Relaxed structures from a DFT study of these cases:
- a Ga dangling bond (backed by three N) with Ge in place of the Ga near the interface of SiO2 on the polar faces of GaN
- a Ga dangling bond (backed by three N) near the interface of SiO2 on the polar faces of GaN

They can include metastable forms and reference structures, such as a clean host or a free molecule. Learned potentials proposed many of the starting structures, and made any amorphous part.

A periodic cell (Ga78GeH5N75O73Si33, charge +1, net moment 1 μB), relaxed in r2SCAN:
265
Lattice="11.4786 0 0 -0.4415 11.4701 0 0.483 -0.349 25.1699" pbc="T T T"
N 2.301 8.861 0.44
N 8.457 7.215 0.512
N 4.593 11.127 0.609
N 9.379 4.196 0.707
N 3.219 5.747 0.725
N 0.115 6.494 0.723
N 5.408 8.023 0.693
N 6.246 4.894 0.751
N 10.708 9.576 0.831
N 7.72 10.365 0.848
N 1.887 0.475 0.851
N 10.312 1.201 0.912
N 7.195 1.938 0.903
N 1.008 3.482 0.855
N 4.108 2.736 0.972
Ga 4.071 9.361 1.216
Ga 3.717 0.896 1.347
Ga 8.011 5.446 1.266
Ga 1.877 7.077 1.265
Ga 10.25 7.748 1.252
Ga 7.197 8.56 1.324
Ga 1.028 10.103 1.315
Ga 6.757 0.125 1.384
Ga 8.975 2.444 1.438
Ga 2.76 4.009 1.439
Ga 11.12 4.753 1.362
Ga 4.995 6.215 1.373
Ga 0.562 1.716 1.501
Ga 5.878 3.199 1.527
Ga 9.453 10.902 1.495
N 4.09 9.33 3.225
N 3.676 0.903 3.336
N 11.144 4.736 3.327
N 8.057 5.508 3.264
N 4.984 6.268 3.32
N 1.895 7.059 3.257
N 10.248 7.788 3.25
N 7.188 8.547 3.284
N 1.019 10.083 3.285
N 6.75 0.132 3.35
N 0.581 1.691 3.427
N 8.95 2.45 3.396
N 5.866 3.203 3.445
N 2.763 3.99 3.377
N 9.416 10.857 3.424
Ga 3.214 5.783 3.945
Ga 0.116 6.535 3.9
Ga 8.505 7.273 3.936
Ga 5.412 8.062 3.918
Ga 2.347 8.83 3.926
Ga 10.74 9.552 3.945
Ga 1.91 0.39 3.962
Ga 10.286 1.182 4.023
Ga 7.189 1.911 4.008
Ga 4.081 2.691 4
Ga 0.996 3.487 3.998
Ga 9.373 4.252 3.963
Ga 6.314 5.009 3.978
Ga 7.633 10.326 3.968
Ga 4.542 11.092 3.956
N 1.894 0.391 5.925
N 0.996 3.473 5.939
N 9.373 4.254 5.924
N 6.305 5.011 5.935
N 3.229 5.772 5.903
N 0.126 6.531 5.886
N 8.506 7.286 5.909
N 5.426 8.059 5.902
N 2.35 8.839 5.901
N 10.747 9.564 5.909
N 7.635 10.331 5.932
N 4.545 11.1 5.93
N 10.286 1.172 5.977
N 7.174 1.924 5.951
N 4.076 2.703 5.959
Ga 8.939 2.46 6.536
Ga 11.148 4.741 6.532
Ga 1.905 7.048 6.489
Ga 10.27 7.799 6.535
Ga 9.413 10.828 6.542
Ga 6.756 0.137 6.566
Ga 3.651 0.902 6.553
Ga 0.593 1.68 6.563
Ga 5.859 3.223 6.552
Ga 2.751 4.001 6.551
Ga 8.054 5.517 6.589
Ga 4.986 6.281 6.564
Ga 7.189 8.556 6.567
Ga 4.116 9.321 6.564
Ga 1.014 10.093 6.567
N 1.931 7.055 8.434
N 6.766 0.142 8.531
N 3.644 0.909 8.514
N 0.609 1.675 8.53
N 8.924 2.46 8.471
N 5.846 3.232 8.507
N 2.719 4.019 8.508
N 11.147 4.729 8.496
N 4.989 6.277 8.547
N 10.271 7.799 8.508
N 7.201 8.56 8.543
N 9.436 10.815 8.5
N 8.035 5.513 8.563
N 4.131 9.32 8.557
N 1.018 10.1 8.564
Ga 10.269 1.178 9.016
Ga 0.167 6.53 8.986
Ga 7.167 1.952 9.131
Ga 4.055 2.733 9.062
Ga 9.373 4.224 9.128
Ga 3.215 5.78 9.141
Ga 2.341 8.809 9.106
Ga 4.548 11.141 9.124
Ga 1.91 0.408 9.228
Ga 0.978 3.461 9.187
Ga 6.269 4.984 9.233
Ga 8.514 7.287 9.197
Ga 5.466 8.032 9.205
Ga 10.745 9.553 9.205
Ga 7.675 10.346 9.168
N 10.234 1.191 10.896
N 0.284 6.551 10.893
N 3.984 2.779 10.951
N 7.125 1.961 11.086
N 9.37 4.217 11.072
N 3.202 5.81 11.116
N 2.375 8.779 11.101
N 7.741 10.369 11.12
N 4.527 11.156 11.111
N 0.905 3.435 11.224
N 8.526 7.27 11.179
N 5.49 8.051 11.239
N 1.934 0.411 11.298
N 6.213 4.96 11.254
N 10.79 9.492 11.254
Ga 4.154 9.353 11.5
Ga 11.11 4.833 11.627
Ga 6.802 0.164 11.711
Ga 0.427 1.571 11.722
Ga 8.923 2.42 11.671
Ga 5.723 3.121 11.735
Ge 1.913 7.028 11.743
Ga 10.345 7.618 11.698
Ga 9.53 10.917 11.684
Ga 3.753 1.059 11.755
Ga 2.714 3.981 11.808
Ga 8.021 5.452 11.765
Ga 7.284 8.622 11.893
Ga 1.069 10.063 11.933
Ga 4.951 6.276 11.977
O 10.678 6.066 13.063
O 10.966 0.334 13.188
O 4.876 2.023 13.196
H 2.76 3.996 13.328
O 8.925 1.976 13.428
O 6.185 11.262 13.438
O 8.218 5.307 13.546
O 7.409 8.908 13.688
O 1.42 9.711 13.66
O 4.811 6.314 13.789
Si 9.632 5.58 14.246
Si 9.814 0.92 14.258
Si 7.069 10.329 14.408
O 8.496 11.1 14.725
Si 4.958 2.402 14.807
O 6.062 3.611 14.848
O 3.1 7.999 14.767
O 10.173 4.236 14.93
Si 2.369 9.44 14.925
O 3.549 10.567 14.932
Si 3.911 6.631 15.099
O 3.508 2.893 15.319
O 2.791 5.45 15.285
O 9.642 6.822 15.276
O 10.558 1.667 15.477
O 5.412 1.158 15.717
O 0.982 3.455 15.679
O 6.098 10.211 15.712
Si 10.889 3.191 15.936
Si 2.486 3.992 15.929
O 7.361 5.851 15.991
Si 4.722 11.039 15.967
Si 6.772 4.321 16.134
O 1.557 9.489 16.303
Si 8.515 6.944 16.423
O 4.74 6.795 16.515
O 8.195 8.525 16.627
O 7.901 3.31 16.679
O 10.521 9.851 16.836
O 5.602 4.455 17.252
O 10.337 3.363 17.463
O 2.623 4.107 17.507
Si 0.504 9.556 17.508
Si 9.036 9.644 17.468
O 4.2 10.775 17.47
O 8.136 10.977 17.646
Si 5.252 5.94 17.832
O 9.103 6.462 17.849
Si 8.803 3.208 18.035
O 0.514 8.135 18.302
O 0.933 10.764 18.517
O 6.589 6.436 18.65
O 8.551 1.819 18.797
Si 2.744 4.853 18.919
O 4.054 5.816 18.901
Si 4.871 -0.205 19.003
Si 8.011 0.306 18.959
Si 8.119 5.974 19.047
O 9.374 9.183 18.989
O 6.42 0.234 19.092
O 8.33 4.364 19.077
O 1.45 5.777 19.209
O 4.001 1.141 19.264
Si 0.985 7.277 19.6
O 2.918 3.639 19.947
Si 1.202 -0.158 20.045
O 4.024 10.027 19.994
O 2.264 8.027 20.24
O 1.652 1.383 20.261
Si 3.134 2.079 20.276
Si 9.43 10.096 20.339
O 8.149 11.076 20.308
O 8.583 6.627 20.44
O 10.698 11.088 20.452
O 11.222 7.12 20.649
Si 2.87 9.359 20.934
O 1.68 10.449 21.05
Si 9.758 7.36 21.288
O 9.471 8.948 21.462
O 3.962 2.176 21.658
O 5.349 0.031 22.331
O 3.248 8.922 22.461
Si 4.836 1.473 22.801
O 9.65 6.749 22.811
O 5.731 8.961 23.412
O 4.915 4.462 23.518
O 11.061 4.595 23.546
O 1.119 7.654 23.512
O 6.053 2.234 23.569
O 9.777 2.23 23.626
O 8.364 4.419 23.641
O 2.324 5.044 23.567
O 1.122 1.195 23.734
O 6.972 6.562 23.658
O 7.793 -0.243 23.808
O 4.276 6.909 23.805
O 8.324 8.637 23.832
Si 2.292 8.704 23.773
Ga 5.606 10.702 23.777
O 9.919 10.653 23.83
Ga 0.761 5.904 23.925
Si 8.527 7.05 23.936
O 1.651 10.205 23.873
O 3.704 1.041 23.953
Si 9.792 3.771 24.049
Ga 6.604 4.002 23.964
Ga 10.858 0.896 24.102
Si 3.775 5.382 24.095
Si 5.735 7.559 24.089
Si 8.45 10.171 24.243
Si 2.316 0.285 24.256
H 7.649 1.558 25.046
H 1.502 3.08 25.001
H 11.135 9.348 24.984
H 4.669 2.413 25.125

A periodic cell (Ga78GeH5N75O73Si33, charge +2), relaxed in HSE06:
265
Lattice="11.4786 0 0 -0.4415 11.4701 0 0.483 -0.349 25.1699" pbc="T T T"
N 8.462 7.222 0.523
N 2.308 8.865 0.462
N 4.598 11.132 0.627
N 9.386 4.202 0.726
N 3.225 5.752 0.744
N 0.123 6.499 0.745
N 5.413 8.028 0.714
N 6.249 4.898 0.768
N 10.714 9.581 0.849
N 1.894 0.476 0.869
N 10.316 1.207 0.927
N 7.2 1.944 0.919
N 1.013 3.488 0.875
N 7.725 10.367 0.87
N 4.111 2.74 0.986
Ga 4.076 9.368 1.224
Ga 8.014 5.451 1.266
Ga 1.884 7.082 1.275
Ga 10.256 7.752 1.258
Ga 7.202 8.563 1.328
Ga 1.034 10.106 1.322
Ga 6.763 0.13 1.389
Ga 3.723 0.901 1.352
Ga 8.98 2.45 1.444
Ga 2.766 4.014 1.449
Ga 11.125 4.759 1.373
Ga 5 6.219 1.382
Ga 0.566 1.72 1.504
Ga 5.882 3.203 1.533
Ga 9.458 10.908 1.5
N 4.093 9.336 3.243
N 3.681 0.909 3.348
N 11.149 4.744 3.345
N 8.062 5.514 3.272
N 4.987 6.273 3.336
N 1.9 7.065 3.279
N 10.254 7.793 3.265
N 7.194 8.553 3.293
N 1.025 10.087 3.301
N 6.756 0.138 3.361
N 0.585 1.697 3.435
N 8.955 2.457 3.407
N 2.769 3.997 3.394
N 9.421 10.864 3.434
N 5.87 3.208 3.455
Ga 0.121 6.542 3.904
Ga 8.508 7.278 3.935
Ga 5.419 8.068 3.914
Ga 2.351 8.836 3.932
Ga 10.743 9.559 3.942
Ga 1.914 0.398 3.958
Ga 10.29 1.188 4.022
Ga 7.194 1.917 4.008
Ga 4.088 2.695 3.998
Ga 1 3.491 3.997
Ga 9.376 4.258 3.963
Ga 6.321 5.013 3.975
Ga 3.218 5.789 3.951
Ga 7.638 10.332 3.966
Ga 4.548 11.1 3.954
N 1.897 0.402 5.928
N 0.998 3.478 5.945
N 9.376 4.261 5.931
N 6.312 5.015 5.938
N 3.231 5.78 5.926
N 0.131 6.539 5.912
N 8.509 7.292 5.916
N 5.433 8.066 5.907
N 2.353 8.845 5.927
N 10.747 9.573 5.913
N 7.637 10.338 5.936
N 4.549 11.109 5.935
N 10.289 1.179 5.984
N 7.178 1.932 5.956
N 4.082 2.707 5.965
Ga 3.654 0.908 6.547
Ga 8.941 2.466 6.531
Ga 5.864 3.229 6.546
Ga 2.753 3.997 6.536
Ga 11.148 4.742 6.522
Ga 5.001 6.288 6.547
Ga 1.907 7.055 6.491
Ga 10.267 7.811 6.526
Ga 4.13 9.333 6.548
Ga 9.413 10.838 6.536
Ga 6.762 0.146 6.558
Ga 0.594 1.687 6.558
Ga 8.059 5.523 6.585
Ga 7.195 8.565 6.562
Ga 1.008 10.11 6.551
N 6.77 0.152 8.528
N 3.643 0.913 8.515
N 0.609 1.686 8.534
N 8.925 2.467 8.471
N 5.847 3.24 8.509
N 2.719 4.012 8.505
N 11.148 4.732 8.501
N 5.007 6.285 8.542
N 1.931 7.064 8.491
N 10.266 7.813 8.511
N 7.202 8.568 8.544
N 9.437 10.822 8.501
N 8.04 5.521 8.566
N 4.146 9.334 8.557
N 1.008 10.122 8.56
Ga 0.128 6.529 8.945
Ga 10.269 1.185 9.006
Ga 2.356 8.871 9.029
Ga 7.168 1.958 9.123
Ga 4.062 2.731 9.057
Ga 9.37 4.226 9.123
Ga 3.255 5.751 9.067
Ga 4.557 11.16 9.115
Ga 1.909 0.425 9.226
Ga 0.976 3.465 9.185
Ga 6.281 4.986 9.23
Ga 8.509 7.295 9.194
Ga 5.474 8.039 9.199
Ga 10.739 9.566 9.202
Ga 7.675 10.356 9.159
N 10.234 1.2 10.886
N 3.978 2.79 10.948
N 0.271 6.567 10.905
N 7.119 1.971 11.08
N 9.372 4.226 11.069
N 3.212 5.817 11.121
N 2.379 8.808 11.104
N 7.739 10.379 11.111
N 4.519 11.167 11.101
N 0.899 3.446 11.23
N 8.526 7.277 11.177
N 5.487 8.056 11.238
N 1.933 0.42 11.306
N 6.21 4.969 11.256
Ge 1.95 7.064 11.269
N 10.786 9.495 11.26
Ga 4.184 9.374 11.502
Ga 6.803 0.176 11.706
Ga 0.418 1.575 11.72
Ga 8.919 2.424 11.658
Ga 5.72 3.127 11.735
Ga 11.098 4.821 11.656
Ga 10.322 7.643 11.733
Ga 9.518 10.931 11.674
Ga 3.755 1.069 11.758
Ga 2.701 3.959 11.816
Ga 8.024 5.459 11.763
Ga 7.288 8.638 11.887
Ga 4.985 6.293 12.004
Ga 1.03 10.101 11.969
O 10.675 6.09 13.056
O 10.965 0.339 13.17
O 4.861 2.033 13.188
H 2.775 4.055 13.333
O 8.926 1.97 13.406
O 6.157 11.228 13.415
O 8.233 5.311 13.537
O 7.406 8.908 13.677
O 1.417 9.664 13.655
O 4.795 6.305 13.796
Si 9.808 0.92 14.244
Si 9.634 5.582 14.253
Si 7.057 10.325 14.397
O 3.055 7.949 14.745
O 8.484 11.102 14.685
Si 4.941 2.39 14.809
O 6.049 3.59 14.861
O 10.199 4.234 14.902
Si 2.353 9.399 14.938
O 3.542 10.51 14.944
Si 3.891 6.606 15.11
O 3.489 2.878 15.309
O 2.779 5.42 15.274
O 9.635 6.809 15.289
O 10.549 1.665 15.458
O 5.378 1.129 15.693
O 0.975 3.433 15.687
O 6.094 10.208 15.701
Si 10.881 3.184 15.933
Si 2.474 3.973 15.94
O 7.355 5.83 15.985
Si 4.709 11.014 15.972
Si 6.759 4.306 16.145
O 1.535 9.452 16.303
Si 8.502 6.922 16.436
O 4.718 6.773 16.52
O 8.186 8.5 16.641
O 7.887 3.297 16.685
O 10.51 9.813 16.84
O 5.588 4.446 17.253
O 10.318 3.353 17.449
O 2.616 4.106 17.509
Si 0.49 9.525 17.518
Si 9.03 9.618 17.481
O 4.204 10.762 17.477
O 8.136 10.952 17.651
Si 5.239 5.924 17.842
O 9.087 6.43 17.853
Si 8.791 3.19 18.038
O 0.517 8.109 18.313
O 0.915 10.741 18.512
O 6.581 6.414 18.65
O 8.546 1.797 18.788
Si 2.738 4.834 18.932
O 4.046 5.799 18.909
Si 4.877 -0.229 19.015
Si 8.013 0.285 18.961
O 9.375 9.168 18.998
O 6.425 0.203 19.098
O 8.319 4.34 19.084
Si 8.108 5.949 19.056
O 1.446 5.754 19.229
O 4.014 1.117 19.284
Si 0.979 7.255 19.615
O 2.92 3.611 19.94
Si 1.2 -0.18 20.04
O 4.025 10 19.997
O 1.656 1.358 20.252
Si 3.135 2.055 20.281
O 2.258 8.002 20.254
Si 9.43 10.082 20.344
O 8.157 11.066 20.309
O 8.577 6.606 20.442
O 10.701 11.066 20.459
O 11.212 7.104 20.657
Si 2.867 9.337 20.936
O 1.681 10.427 21.038
Si 9.746 7.346 21.289
O 9.459 8.932 21.463
O 3.944 2.165 21.671
O 5.362 0.048 22.349
O 3.243 8.915 22.466
Si 4.831 1.48 22.813
O 9.632 6.749 22.815
O 5.726 8.969 23.442
O 4.932 4.502 23.523
O 1.131 7.654 23.545
O 9.788 2.243 23.648
O 6.033 2.256 23.585
O 11.062 4.612 23.572
O 2.336 5.044 23.594
O 8.369 4.429 23.673
O 6.969 6.572 23.679
O 7.797 -0.237 23.845
O 1.129 1.19 23.765
O 4.269 6.93 23.838
Si 2.305 8.701 23.788
Ga 5.614 10.711 23.786
Ga 0.776 5.905 23.941
Si 8.524 7.056 23.947
O 8.319 8.643 23.852
O 1.671 10.203 23.895
O 9.918 10.655 23.862
O 3.711 1.036 23.972
Ga 6.607 4.012 23.97
Ga 10.861 0.9 24.111
Si 9.798 3.782 24.067
Si 3.783 5.397 24.11
Si 5.735 7.567 24.109
Si 2.325 0.283 24.274
Si 8.452 10.173 24.267
H 1.509 3.088 25.023
H 11.141 9.353 25.004
H 7.657 1.56 25.064
H 4.674 2.412 25.14

A periodic cell (Ga78GeH5N75O73Si33, charge +1, net moment 1 μB), relaxed in HSE06:
265
Lattice="11.4786 0 0 -0.4415 11.4701 0 0.483 -0.349 25.1699" pbc="T T T"
N 8.462 7.221 0.519
N 2.308 8.864 0.455
N 4.597 11.131 0.625
N 9.385 4.2 0.719
N 3.226 5.749 0.735
N 0.123 6.497 0.737
N 5.413 8.026 0.708
N 6.25 4.896 0.762
N 10.714 9.58 0.842
N 1.894 0.476 0.863
N 10.315 1.205 0.924
N 7.199 1.941 0.917
N 1.012 3.485 0.867
N 7.723 10.366 0.866
N 4.112 2.737 0.982
Ga 4.076 9.365 1.227
Ga 8.015 5.449 1.269
Ga 1.884 7.079 1.274
Ga 10.256 7.752 1.26
Ga 7.201 8.561 1.332
Ga 1.034 10.104 1.323
Ga 6.761 0.128 1.395
Ga 3.722 0.899 1.362
Ga 8.979 2.449 1.446
Ga 2.766 4.011 1.446
Ga 11.125 4.756 1.373
Ga 5 6.217 1.381
Ga 0.566 1.718 1.506
Ga 5.881 3.201 1.535
Ga 9.458 10.905 1.502
N 4.094 9.333 3.235
N 3.68 0.905 3.347
N 11.148 4.739 3.336
N 8.061 5.511 3.268
N 4.988 6.271 3.327
N 1.9 7.062 3.265
N 10.252 7.791 3.257
N 7.192 8.549 3.291
N 1.024 10.085 3.292
N 6.754 0.135 3.36
N 0.585 1.693 3.432
N 8.954 2.454 3.404
N 2.767 3.993 3.384
N 9.42 10.86 3.43
N 5.869 3.206 3.452
Ga 3.218 5.785 3.95
Ga 0.121 6.538 3.904
Ga 8.509 7.275 3.939
Ga 5.416 8.064 3.923
Ga 2.351 8.832 3.932
Ga 10.744 9.554 3.948
Ga 1.913 0.392 3.966
Ga 10.29 1.185 4.026
Ga 7.193 1.915 4.012
Ga 4.085 2.694 4.005
Ga 1 3.489 4.001
Ga 9.376 4.256 3.967
Ga 6.318 5.012 3.981
Ga 7.638 10.328 3.971
Ga 4.546 11.094 3.962
N 1.897 0.394 5.927
N 0.998 3.475 5.941
N 9.376 4.257 5.926
N 6.308 5.014 5.935
N 3.231 5.775 5.905
N 0.128 6.534 5.889
N 8.51 7.288 5.911
N 5.429 8.061 5.905
N 2.353 8.841 5.905
N 10.749 9.566 5.91
N 7.638 10.333 5.934
N 4.548 11.102 5.934
N 10.289 1.174 5.979
N 7.177 1.927 5.953
N 4.079 2.706 5.962
Ga 8.942 2.463 6.534
Ga 2.753 4.004 6.55
Ga 11.15 4.744 6.531
Ga 1.907 7.05 6.489
Ga 10.273 7.801 6.535
Ga 9.416 10.83 6.54
Ga 6.76 0.14 6.563
Ga 3.653 0.905 6.551
Ga 0.596 1.683 6.562
Ga 5.861 3.227 6.551
Ga 8.056 5.52 6.588
Ga 4.989 6.283 6.562
Ga 7.192 8.558 6.566
Ga 4.118 9.323 6.565
Ga 1.016 10.095 6.566
N 1.93 7.057 8.434
N 6.768 0.145 8.526
N 3.645 0.912 8.511
N 0.611 1.678 8.528
N 8.926 2.463 8.468
N 5.847 3.236 8.505
N 2.72 4.021 8.505
N 11.148 4.732 8.493
N 4.99 6.279 8.542
N 10.273 7.802 8.507
N 7.202 8.562 8.539
N 9.438 10.817 8.497
N 8.036 5.517 8.561
N 4.132 9.323 8.558
N 1.019 10.102 8.559
Ga 10.271 1.18 9.007
Ga 0.166 6.532 8.984
Ga 7.168 1.955 9.123
Ga 4.056 2.736 9.055
Ga 9.374 4.227 9.122
Ga 3.217 5.782 9.133
Ga 2.34 8.812 9.098
Ga 4.55 11.146 9.115
Ga 1.911 0.409 9.222
Ga 0.979 3.464 9.181
Ga 6.27 4.988 9.23
Ga 8.515 7.29 9.192
Ga 5.469 8.032 9.197
Ga 10.747 9.556 9.2
Ga 7.676 10.349 9.159
N 10.236 1.193 10.885
N 3.984 2.781 10.943
N 0.283 6.554 10.892
N 7.124 1.965 11.075
N 9.369 4.221 11.064
N 3.199 5.816 11.106
N 2.373 8.779 11.091
N 7.742 10.375 11.11
N 4.525 11.158 11.1
N 0.9 3.438 11.215
N 8.525 7.274 11.173
N 5.488 8.054 11.227
N 10.791 9.493 11.248
N 1.935 0.412 11.291
N 6.212 4.964 11.251
Ga 4.152 9.354 11.47
Ga 11.107 4.836 11.621
Ga 6.801 0.167 11.695
Ga 3.753 1.062 11.74
Ga 0.429 1.574 11.705
Ga 8.923 2.422 11.654
Ga 5.721 3.124 11.723
Ge 1.914 7.032 11.721
Ga 10.343 7.621 11.688
Ga 9.531 10.921 11.67
Ga 2.71 3.984 11.792
Ga 8.023 5.456 11.76
Ga 7.282 8.63 11.88
Ga 1.069 10.064 11.93
Ga 4.947 6.281 11.97
O 10.669 6.067 13.057
O 10.963 0.339 13.17
O 4.865 2.04 13.189
H 2.749 4.001 13.317
O 8.938 1.985 13.409
O 6.181 11.277 13.422
O 8.221 5.309 13.539
O 7.399 8.93 13.67
O 1.436 9.702 13.651
O 4.783 6.335 13.78
Si 9.816 0.926 14.239
Si 9.629 5.58 14.244
Si 7.063 10.347 14.39
O 8.491 11.113 14.703
Si 4.942 2.4 14.802
O 3.076 7.987 14.807
O 6.049 3.603 14.866
O 10.173 4.242 14.933
Si 2.357 9.431 14.936
O 3.542 10.547 14.951
Si 3.897 6.623 15.104
O 3.492 2.889 15.312
O 2.784 5.439 15.278
O 9.627 6.814 15.281
O 10.56 1.669 15.458
O 5.385 1.152 15.706
O 0.973 3.453 15.687
O 6.099 10.226 15.696
Si 10.881 3.188 15.934
Si 2.475 3.988 15.928
O 7.356 5.829 16
Si 4.718 11.035 15.968
Si 6.763 4.303 16.15
O 1.525 9.497 16.298
Si 8.505 6.923 16.432
O 4.735 6.765 16.517
O 8.182 8.5 16.649
O 7.891 3.292 16.691
O 10.5 9.828 16.845
O 5.601 4.438 17.271
O 10.326 3.343 17.459
O 2.619 4.111 17.503
Si 0.485 9.546 17.511
Si 9.021 9.623 17.483
O 4.221 10.772 17.478
O 8.12 10.953 17.663
Si 5.247 5.922 17.839
O 9.093 6.435 17.853
Si 8.797 3.19 18.04
O 0.518 8.127 18.305
O 0.906 10.757 18.516
O 6.584 6.415 18.657
O 8.549 1.8 18.8
Si 2.739 4.841 18.92
O 4.05 5.801 18.907
Si 4.876 -0.218 19.014
Si 8.008 0.291 18.972
O 9.372 9.175 19.001
O 6.421 0.221 19.121
O 8.329 4.343 19.085
Si 8.113 5.951 19.052
O 1.448 5.766 19.215
O 4.003 1.124 19.276
Si 0.98 7.266 19.602
O 2.911 3.619 19.936
Si 1.196 -0.171 20.045
O 4.021 10.011 19.996
O 2.259 8.01 20.244
O 1.655 1.365 20.263
Si 3.133 2.065 20.277
Si 9.429 10.087 20.347
O 8.155 11.07 20.318
O 8.582 6.609 20.44
O 10.697 11.075 20.467
O 11.214 7.112 20.648
Si 2.865 9.342 20.934
O 1.677 10.429 21.037
Si 9.75 7.349 21.286
O 9.464 8.935 21.463
O 3.956 2.172 21.66
O 5.354 0.045 22.354
O 3.243 8.912 22.459
Si 4.831 1.483 22.809
O 9.635 6.752 22.812
O 5.725 8.969 23.437
O 4.933 4.5 23.517
O 1.133 7.654 23.538
O 9.793 2.244 23.638
O 6.037 2.256 23.576
O 11.061 4.613 23.564
O 2.338 5.047 23.584
O 8.369 4.426 23.662
O 6.971 6.574 23.673
O 7.794 -0.239 23.838
O 1.126 1.185 23.758
O 4.272 6.928 23.831
O 8.32 8.643 23.846
Si 2.308 8.701 23.786
Ga 5.609 10.71 23.794
Ga 0.776 5.905 23.941
Si 8.526 7.057 23.945
O 1.68 10.206 23.885
O 9.914 10.657 23.855
O 3.703 1.052 23.962
Ga 6.608 4.012 23.971
Ga 10.859 0.9 24.114
Si 9.798 3.782 24.063
Si 3.785 5.395 24.106
Si 5.737 7.568 24.107
Si 2.325 0.285 24.272
Si 8.449 10.173 24.265
H 1.506 3.082 25.015
H 11.139 9.353 24.997
H 7.655 1.557 25.062
H 4.673 2.403 25.137
